Relaxed structures: R3m CsGeI3(11-20) on F-43m GaSb(110)

1 cell of CsGeI3(11-20) on 2 of GaSb(110), with [1-10-1] along [001]; the film is strained by +3.6% and +0.6% in the plane and −1.0% along its normal. The learned potential PET-MAD placed the film on the substrate, for up to three pairs of terminations. DFT then relaxed up to 6 Å on each side of the interface, with the rest of the substrate held and the rest of the film rigid, and the same atoms of each slab alone.

The interface (6 Cs, 22 Ga, 6 Ge, 18 I and 22 Sb atoms), relaxed in r2SCAN+rVV10:
74
Lattice="0 6.1097 0 -8.6404 0 0 0 0 61.44" pbc="T T F"
Sb -6.486 1.736 6.682
Sb -2.166 1.736 6.682
Ga -4.328 0.458 7.462
Ga -0.007 0.458 7.462
Ga -6.476 3.026 9.02
Ga -2.155 3.026 9.02
Sb -8.637 4.568 9.147
Sb -4.317 4.568 9.147
Ga -8.637 0.015 11.29
Ga -4.317 0.015 11.29
Sb -6.477 1.552 11.255
Sb -2.157 1.552 11.255
Ga -6.48 3.055 13.436
Ga -2.16 3.055 13.436
Sb -4.32 4.582 13.436
Sb 0 4.582 13.436
Ga -4.32 0 15.596
Ga 0 0 15.596
Sb -6.48 1.527 15.596
Sb -2.16 1.527 15.596
Ga -6.48 3.055 17.756
Ga -2.16 3.055 17.756
Sb -4.32 4.582 17.756
Sb 0 4.582 17.756
Ga -4.32 0 19.916
Ga 0 0 19.916
Sb -6.48 1.527 19.916
Sb -2.16 1.527 19.916
Ga -6.48 3.055 22.077
Ga -2.16 3.055 22.077
Sb -4.32 4.582 22.077
Sb 0 4.582 22.077
Ga -4.311 0.024 24.214
Sb -6.492 1.524 24.234
Ga -8.639 6.104 24.23
Sb -2.139 1.542 24.266
Sb -4.349 4.497 26.287
Ga -6.519 2.989 26.437
Ga -2.129 3.096 26.436
Sb -8.613 4.622 26.417
Ga -4.363 0.136 28.195
Ga -8.489 0.132 28.524
Sb -2.153 1.558 28.6
Sb -6.386 1.727 28.742
I -8.626 4.668 30.637
I -4.184 4.937 30.718
Ge -3.712 2.156 30.79
Cs -7.054 1.454 32.468
I -2.063 2.157 33.056
I -5.648 4.463 34.495
Cs -3.551 1.507 36.42
I -7.918 1.568 36.42
Ge -7.61 4.332 36.423
I -5.759 4.6 38.454
I -1.444 4.596 38.509
Cs -7.872 1.507 40.55
I -3.598 1.568 40.549
Ge -3.29 4.332 40.552
I -5.765 4.596 42.639
I -1.439 4.6 42.584
Cs -3.551 1.507 44.68
I -7.918 1.568 44.679
Ge -7.61 4.332 44.682
I -5.759 4.6 46.714
I -1.444 4.596 46.769
Cs -7.872 1.507 48.809
I -3.598 1.568 48.809
Ge -3.29 4.332 48.812
I -5.926 4.55 50.776
I -1.528 4.49 50.955
Cs -3.629 1.377 52.65
I -7.75 1.612 53.058
Ge -7.262 4.336 53.164
I -5.042 4.362 54.733

The strained slab of R3m CsGeI3(11-20) alone (6 Cs, 6 Ge and 18 I atoms), relaxed in r2SCAN+rVV10:
30
Lattice="0 6.1097 0 -8.6404 0 0 0 0 38.4" pbc="T T F"
I -0.82 4.673 7.098
Ge -2.996 4.728 8.7
I -3.454 1.349 8.811
Cs -8.058 1.545 9.17
I -5.877 4.461 10.877
I -1.632 4.585 11.062
Cs -3.554 1.504 13.015
I -7.92 1.565 13.015
Ge -7.613 4.329 13.018
I -5.761 4.597 15.049
I -1.447 4.593 15.104
Cs -7.874 1.504 17.145
I -3.6 1.565 17.145
Ge -3.292 4.329 17.148
I -5.767 4.593 19.234
I -1.441 4.597 19.179
Cs -3.554 1.504 21.275
I -7.92 1.565 21.274
Ge -7.613 4.329 21.277
I -5.761 4.597 23.309
I -1.447 4.593 23.364
Cs -7.874 1.504 25.405
I -3.6 1.565 25.404
Ge -3.292 4.329 25.407
I -5.929 4.547 27.371
I -1.53 4.487 27.55
Cs -3.632 1.374 29.245
I -7.752 1.609 29.653
Ge -7.264 4.333 29.759
I -5.044 4.359 31.329
